Relaxed structures from a DFT study of the Al adatom on Al-terminated D022 Al3Hf(112)

They can include metastable forms and reference structures, such as a clean host or a free molecule. Learned potentials proposed many of the starting structures, and made any amorphous part.

The clean face (15 Al and 5 Hf atoms), relaxed in r2SCAN with the first 8 atoms held:
20
Lattice="5.2248 0 0 0 5.5465 0 0 0 24" pbc="T T F"
Hf 4.562 0 6.5
Al 1.949 1.387 6.5
Al 4.562 2.773 6.5
Al 1.949 4.16 6.5
Al 0.809 0 8.85
Al 3.421 1.387 8.85
Hf 0.809 2.773 8.85
Al 3.421 4.16 8.85
Al 4.899 1.404 11.152
Al 2.307 2.773 11.182
Al 4.899 4.142 11.152
Hf 2.307 0 11.28
Al 4.235 0 13.385
Al 1.193 1.488 13.454
Al 1.193 4.058 13.454
Hf 3.716 2.773 13.592
Hf 2.423 0 15.467
Al 4.976 1.318 15.764
Al 4.976 4.229 15.764
Al 2.066 2.773 15.918

A slab (60 Al and 20 Hf atoms), relaxed in r2SCAN with the first 32 atoms held:
80
Lattice="10.4496 5.5465 0 0 11.093 0 0 0 24" pbc="T T F"
Al 1.949 1.387 6.5
Al 4.562 2.773 6.5
Al 1.949 4.16 6.5
Al 7.174 4.16 6.5
Hf 4.562 5.546 6.5
Hf 9.786 5.546 6.5
Al 1.949 6.933 6.5
Al 7.174 6.933 6.5
Al 4.562 8.32 6.5
Al 9.786 8.32 6.5
Al 1.949 9.706 6.5
Al 7.174 9.706 6.5
Hf 4.562 11.093 6.5
Hf 9.786 11.093 6.5
Al 7.174 12.48 6.5
Al 9.786 13.866 6.5
Hf 0.809 2.773 8.85
Al 3.421 4.16 8.85
Al 0.809 5.546 8.85
Al 6.034 5.546 8.85
Al 3.421 6.933 8.85
Al 8.646 6.933 8.85
Hf 0.809 8.32 8.85
Hf 6.034 8.32 8.85
Al 3.421 9.706 8.85
Al 8.646 9.706 8.85
Al 0.809 11.093 8.85
Al 6.034 11.093 8.85
Al 3.421 12.48 8.85
Al 8.646 12.48 8.85
Hf 6.034 13.866 8.85
Al 8.646 15.253 8.85
Al 2.307 2.773 11.182
Al 4.899 4.142 11.152
Al 4.899 6.951 11.152
Al 10.124 6.951 11.152
Al 2.307 8.32 11.182
Al 7.532 8.32 11.182
Al 4.899 9.688 11.152
Al 10.124 9.688 11.152
Al 4.899 12.498 11.152
Al 10.124 12.498 11.152
Al 7.532 13.866 11.182
Al 10.124 15.235 11.152
Hf 2.308 5.546 11.28
Hf 7.533 5.546 11.28
Hf 2.308 11.093 11.28
Hf 7.533 11.093 11.28
Al 4.234 5.546 13.387
Al 9.459 5.547 13.387
Al 4.234 11.093 13.387
Al 9.459 11.093 13.387
Al 1.194 1.486 13.457
Al 1.194 4.06 13.457
Al 6.419 4.06 13.457
Al 1.194 7.033 13.457
Al 6.419 7.033 13.457
Al 1.194 9.607 13.457
Al 6.419 9.607 13.457
Al 6.419 12.579 13.457
Hf 3.719 2.773 13.593
Hf 3.719 8.32 13.593
Hf 8.944 8.32 13.593
Hf 8.944 13.866 13.593
Hf 2.423 5.546 15.471
Hf 7.648 5.546 15.471
Hf 2.423 11.093 15.471
Hf 7.648 11.093 15.471
Al 4.977 4.229 15.766
Al 4.977 6.864 15.766
Al 10.202 6.864 15.766
Al 4.977 9.775 15.766
Al 10.202 9.775 15.766
Al 4.977 12.411 15.766
Al 10.202 12.411 15.766
Al 10.202 15.322 15.766
Al 2.071 2.773 15.922
Al 2.071 8.32 15.922
Al 7.296 8.32 15.922
Al 7.296 13.866 15.922

A slab (61 Al and 20 Hf atoms), relaxed in r2SCAN with the first 32 atoms held:
81
Lattice="10.4496 5.5465 0 0 11.093 0 0 0 24" pbc="T T F"
Al 1.949 1.387 6.5
Al 4.562 2.773 6.5
Al 1.949 4.16 6.5
Al 7.174 4.16 6.5
Hf 4.562 5.546 6.5
Hf 9.786 5.546 6.5
Al 1.949 6.933 6.5
Al 7.174 6.933 6.5
Al 4.562 8.32 6.5
Al 9.786 8.32 6.5
Al 1.949 9.706 6.5
Al 7.174 9.706 6.5
Hf 4.562 11.093 6.5
Hf 9.786 11.093 6.5
Al 7.174 12.48 6.5
Al 9.786 13.866 6.5
Hf 0.809 2.773 8.85
Al 3.421 4.16 8.85
Al 0.809 5.546 8.85
Al 6.034 5.546 8.85
Al 3.421 6.933 8.85
Al 8.646 6.933 8.85
Hf 0.809 8.32 8.85
Hf 6.034 8.32 8.85
Al 3.421 9.706 8.85
Al 8.646 9.706 8.85
Al 0.809 11.093 8.85
Al 6.034 11.093 8.85
Al 3.421 12.48 8.85
Al 8.646 12.48 8.85
Hf 6.034 13.866 8.85
Al 8.646 15.253 8.85
Al 10.123 6.956 11.148
Al 10.123 15.23 11.148
Al 2.303 2.774 11.19
Al 4.894 4.143 11.158
Al 4.894 6.95 11.158
Al 2.303 8.319 11.19
Al 7.526 8.321 11.178
Al 4.897 9.689 11.161
Al 10.126 9.702 11.158
Al 4.897 12.497 11.161
Al 10.126 12.483 11.158
Al 7.526 13.865 11.178
Hf 2.31 5.546 11.258
Hf 7.53 5.546 11.281
Hf 2.307 11.093 11.283
Hf 7.528 11.093 11.278
Al 6.409 4.056 13.447
Al 4.209 5.546 13.396
Al 9.459 5.546 13.378
Al 6.409 7.037 13.447
Al 4.226 11.093 13.396
Al 9.391 11.093 13.425
Al 1.184 1.492 13.453
Al 1.172 4.088 13.451
Al 1.172 7.005 13.451
Al 1.184 9.6 13.453
Al 6.425 9.618 13.481
Al 6.425 12.568 13.481
Hf 3.703 2.772 13.624
Hf 3.703 8.32 13.624
Hf 8.938 8.311 13.57
Hf 8.938 13.874 13.569
Hf 2.429 5.546 15.499
Hf 7.641 5.546 15.451
Hf 2.404 11.093 15.481
Hf 7.624 11.093 15.581
Al 10.116 9.746 15.745
Al 10.116 12.44 15.745
Al 5.006 4.228 15.766
Al 5.006 6.865 15.765
Al 10.175 6.863 15.767
Al 4.976 9.773 15.78
Al 4.976 12.414 15.78
Al 10.175 15.323 15.767
Al 2.006 2.772 15.919
Al 2.006 8.321 15.919
Al 7.316 8.311 15.936
Al 7.315 13.875 15.935
Al 0.792 5.547 17.763

A slab (61 Al and 20 Hf atoms), relaxed in r2SCAN with the first 32 atoms held:
81
Lattice="10.4496 5.5465 0 0 11.093 0 0 0 24" pbc="T T F"
Al 1.949 1.387 6.5
Al 4.562 2.773 6.5
Al 1.949 4.16 6.5
Al 7.174 4.16 6.5
Hf 4.562 5.546 6.5
Hf 9.786 5.546 6.5
Al 1.949 6.933 6.5
Al 7.174 6.933 6.5
Al 4.562 8.32 6.5
Al 9.786 8.32 6.5
Al 1.949 9.706 6.5
Al 7.174 9.706 6.5
Hf 4.562 11.093 6.5
Hf 9.786 11.093 6.5
Al 7.174 12.48 6.5
Al 9.786 13.866 6.5
Hf 0.809 2.773 8.85
Al 3.421 4.16 8.85
Al 0.809 5.546 8.85
Al 6.034 5.546 8.85
Al 3.421 6.933 8.85
Al 8.646 6.933 8.85
Hf 0.809 8.32 8.85
Hf 6.034 8.32 8.85
Al 3.421 9.706 8.85
Al 8.646 9.706 8.85
Al 0.809 11.093 8.85
Al 6.034 11.093 8.85
Al 3.421 12.48 8.85
Al 8.646 12.48 8.85
Hf 6.034 13.866 8.85
Al 8.646 15.253 8.85
Al 2.299 2.774 11.186
Al 4.895 4.139 11.15
Al 4.895 6.954 11.15
Al 10.125 6.954 11.152
Al 2.299 8.319 11.186
Al 7.53 8.322 11.177
Al 4.896 9.695 11.165
Al 10.122 9.695 11.162
Al 4.896 12.491 11.165
Al 10.122 12.491 11.162
Al 7.53 13.864 11.177
Al 10.125 15.232 11.152
Hf 2.308 5.546 11.288
Hf 7.533 5.546 11.289
Hf 2.303 11.093 11.263
Hf 7.532 11.093 11.255
Al 6.419 4.032 13.45
Al 4.254 5.546 13.385
Al 9.457 5.547 13.381
Al 6.419 7.061 13.45
Al 4.177 11.093 13.41
Al 9.381 11.093 13.424
Al 1.204 1.461 13.479
Al 1.156 4.064 13.454
Al 1.155 7.029 13.454
Al 1.204 9.632 13.479
Al 6.428 9.643 13.468
Al 6.428 12.543 13.468
Hf 3.703 2.787 13.597
Hf 3.703 8.306 13.597
Hf 8.947 8.308 13.572
Hf 8.947 13.878 13.572
Hf 2.417 5.547 15.458
Hf 7.632 5.546 15.451
Hf 2.438 11.093 15.605
Hf 7.599 11.093 15.573
Al 4.992 9.707 15.741
Al 4.992 12.479 15.741
Al 4.993 4.23 15.75
Al 4.993 6.863 15.75
Al 10.149 6.869 15.785
Al 10.153 9.778 15.783
Al 10.153 12.408 15.783
Al 10.149 15.317 15.785
Al 2 2.782 15.909
Al 2 8.311 15.909
Al 7.357 8.3 15.949
Al 7.357 13.886 15.949
Al 4.13 11.093 17.807

A slab (61 Al and 20 Hf atoms), relaxed in r2SCAN with the first 32 atoms held:
81
Lattice="10.4496 5.5465 0 0 11.093 0 0 0 24" pbc="T T F"
Al 1.949 1.387 6.5
Al 4.562 2.773 6.5
Al 1.949 4.16 6.5
Al 7.174 4.16 6.5
Hf 4.562 5.546 6.5
Hf 9.786 5.546 6.5
Al 1.949 6.933 6.5
Al 7.174 6.933 6.5
Al 4.562 8.32 6.5
Al 9.786 8.32 6.5
Al 1.949 9.706 6.5
Al 7.174 9.706 6.5
Hf 4.562 11.093 6.5
Hf 9.786 11.093 6.5
Al 7.174 12.48 6.5
Al 9.786 13.866 6.5
Hf 0.809 2.773 8.85
Al 3.421 4.16 8.85
Al 0.809 5.546 8.85
Al 6.034 5.546 8.85
Al 3.421 6.933 8.85
Al 8.646 6.933 8.85
Hf 0.809 8.32 8.85
Hf 6.034 8.32 8.85
Al 3.421 9.706 8.85
Al 8.646 9.706 8.85
Al 0.809 11.093 8.85
Al 6.034 11.093 8.85
Al 3.421 12.48 8.85
Al 8.646 12.48 8.85
Hf 6.034 13.866 8.85
Al 8.646 15.253 8.85
Al 4.895 4.146 11.149
Al 4.895 12.493 11.149
Al 2.281 2.773 11.188
Al 4.894 6.946 11.156
Al 10.13 6.952 11.167
Al 2.302 8.319 11.188
Al 7.526 8.319 11.18
Al 4.894 9.693 11.156
Al 10.13 9.687 11.167
Al 10.126 12.5 11.158
Al 7.522 13.866 11.185
Al 10.126 15.231 11.158
Hf 2.3 5.544 11.276
Hf 7.537 5.545 11.286
Hf 2.3 11.095 11.276
Hf 7.537 11.093 11.286
Al 6.396 4.062 13.449
Al 4.188 5.546 13.412
Al 9.476 5.554 13.396
Al 6.397 7.027 13.447
Al 6.397 9.612 13.446
Al 4.187 11.092 13.412
Al 9.476 11.084 13.396
Al 6.396 12.576 13.449
Al 1.21 1.49 13.514
Hf 3.732 2.772 13.537
Al 1.21 4.055 13.513
Al 1.209 7.021 13.482
Al 1.209 9.617 13.482
Hf 3.722 8.319 13.591
Hf 8.931 8.319 13.582
Hf 8.941 13.865 13.593
Hf 7.632 5.546 15.459
Hf 7.632 11.092 15.458
Hf 2.406 5.523 15.573
Hf 2.406 11.115 15.574
Al 4.969 4.229 15.777
Al 4.973 6.867 15.761
Al 10.179 6.929 15.834
Al 10.18 9.709 15.835
Al 4.973 9.772 15.761
Al 4.969 12.409 15.777
Al 10.186 12.386 15.764
Al 10.186 15.345 15.764
Al 2.047 8.319 15.921
Al 7.297 8.319 15.906
Al 7.28 13.866 15.9
Al 2.51 2.772 16.049
Al 0.755 2.773 17.929

A slab (61 Al and 20 Hf atoms), relaxed in r2SCAN with the first 32 atoms held:
81
Lattice="10.4496 5.5465 0 0 11.093 0 0 0 24" pbc="T T F"
Al 1.949 1.387 6.5
Al 4.562 2.773 6.5
Al 1.949 4.16 6.5
Al 7.174 4.16 6.5
Hf 4.562 5.546 6.5
Hf 9.786 5.546 6.5
Al 1.949 6.933 6.5
Al 7.174 6.933 6.5
Al 4.562 8.32 6.5
Al 9.786 8.32 6.5
Al 1.949 9.706 6.5
Al 7.174 9.706 6.5
Hf 4.562 11.093 6.5
Hf 9.786 11.093 6.5
Al 7.174 12.48 6.5
Al 9.786 13.866 6.5
Hf 0.809 2.773 8.85
Al 3.421 4.16 8.85
Al 0.809 5.546 8.85
Al 6.034 5.546 8.85
Al 3.421 6.933 8.85
Al 8.646 6.933 8.85
Hf 0.809 8.32 8.85
Hf 6.034 8.32 8.85
Al 3.421 9.706 8.85
Al 8.646 9.706 8.85
Al 0.809 11.093 8.85
Al 6.034 11.093 8.85
Al 3.421 12.48 8.85
Al 8.646 12.48 8.85
Hf 6.034 13.866 8.85
Al 8.646 15.253 8.85
Al 10.119 6.948 11.144
Al 10.119 9.691 11.144
Al 2.331 2.773 11.193
Al 4.888 4.15 11.176
Al 4.889 6.94 11.164
Al 2.298 8.32 11.196
Al 7.51 8.319 11.169
Al 4.889 9.699 11.163
Al 4.888 12.489 11.176
Al 10.13 12.504 11.159
Al 7.504 13.866 11.184
Al 10.13 15.229 11.158
Hf 7.531 5.543 11.283
Hf 2.305 5.553 11.261
Hf 2.305 11.087 11.261
Hf 7.531 11.096 11.283
Al 1.175 1.444 13.425
Al 1.175 4.102 13.426
Al 9.437 5.537 13.384
Al 6.393 7.032 13.443
Al 6.393 9.607 13.443
Al 9.438 11.102 13.384
Al 6.39 4.054 13.457
Al 4.17 5.537 13.458
Al 1.214 7.007 13.506
Hf 8.933 8.319 13.539
Al 1.214 9.632 13.506
Al 4.171 11.102 13.458
Al 6.39 12.585 13.457
Hf 3.719 8.319 13.596
Hf 8.944 13.866 13.558
Hf 3.672 2.773 13.678
Hf 7.614 5.537 15.448
Hf 7.614 11.102 15.448
Hf 2.426 5.445 15.642
Hf 2.426 11.194 15.642
Al 1.567 2.773 15.685
Al 10.007 6.798 15.813
Al 4.994 6.889 15.762
Al 4.994 9.75 15.762
Al 10.007 9.841 15.813
Al 10.166 12.435 15.77
Al 10.166 15.296 15.77
Al 5.077 4.253 15.851
Al 2.064 8.319 15.942
Al 7.361 8.319 15.934
Al 5.077 12.386 15.851
Al 7.399 13.866 15.956
Al 3.468 2.773 17.238

A slab (61 Al and 20 Hf atoms), relaxed in r2SCAN with the first 32 atoms held:
81
Lattice="10.4496 5.5465 0 0 11.093 0 0 0 24" pbc="T T F"
Al 1.949 1.387 6.5
Al 4.562 2.773 6.5
Al 1.949 4.16 6.5
Al 7.174 4.16 6.5
Hf 4.562 5.546 6.5
Hf 9.786 5.546 6.5
Al 1.949 6.933 6.5
Al 7.174 6.933 6.5
Al 4.562 8.32 6.5
Al 9.786 8.32 6.5
Al 1.949 9.706 6.5
Al 7.174 9.706 6.5
Hf 4.562 11.093 6.5
Hf 9.786 11.093 6.5
Al 7.174 12.48 6.5
Al 9.786 13.866 6.5
Hf 0.809 2.773 8.85
Al 3.421 4.16 8.85
Al 0.809 5.546 8.85
Al 6.034 5.546 8.85
Al 3.421 6.933 8.85
Al 8.646 6.933 8.85
Hf 0.809 8.32 8.85
Hf 6.034 8.32 8.85
Al 3.421 9.706 8.85
Al 8.646 9.706 8.85
Al 0.809 11.093 8.85
Al 6.034 11.093 8.85
Al 3.421 12.48 8.85
Al 8.646 12.48 8.85
Hf 6.034 13.866 8.85
Al 8.646 15.253 8.85
Al 4.894 6.949 11.15
Al 4.894 9.694 11.149
Al 2.302 2.775 11.189
Al 4.894 4.148 11.156
Al 10.125 6.955 11.158
Al 2.281 8.322 11.188
Al 7.522 8.322 11.185
Al 10.126 9.686 11.158
Al 4.894 12.494 11.156
Al 10.13 12.5 11.167
Al 7.525 13.868 11.179
Al 10.13 15.235 11.167
Hf 7.536 5.549 11.286
Hf 2.299 5.551 11.276
Hf 2.299 11.092 11.275
Hf 7.537 11.094 11.286
Al 6.396 4.067 13.447
Al 4.187 5.548 13.411
Al 9.475 5.54 13.396
Al 6.395 7.032 13.449
Al 6.395 9.611 13.448
Al 4.186 11.095 13.412
Al 9.475 11.102 13.396
Al 6.396 12.575 13.447
Al 1.208 1.477 13.482
Al 1.207 4.073 13.482
Al 1.209 7.04 13.513
Hf 3.731 8.321 13.537
Al 1.209 9.604 13.513
Hf 3.721 2.775 13.591
Hf 8.94 8.321 13.593
Hf 8.931 13.868 13.58
Hf 7.631 5.547 15.459
Hf 7.631 11.095 15.459
Hf 2.404 5.571 15.573
Hf 2.404 11.073 15.574
Al 4.972 4.226 15.762
Al 10.185 6.841 15.765
Al 4.968 6.865 15.776
Al 4.967 9.778 15.777
Al 10.184 9.8 15.765
Al 4.972 12.417 15.761
Al 10.178 12.477 15.834
Al 10.178 15.257 15.835
Al 2.046 2.776 15.922
Al 7.277 8.321 15.901
Al 7.297 13.868 15.906
Al 2.508 8.321 16.048
Al 0.755 8.322 17.928
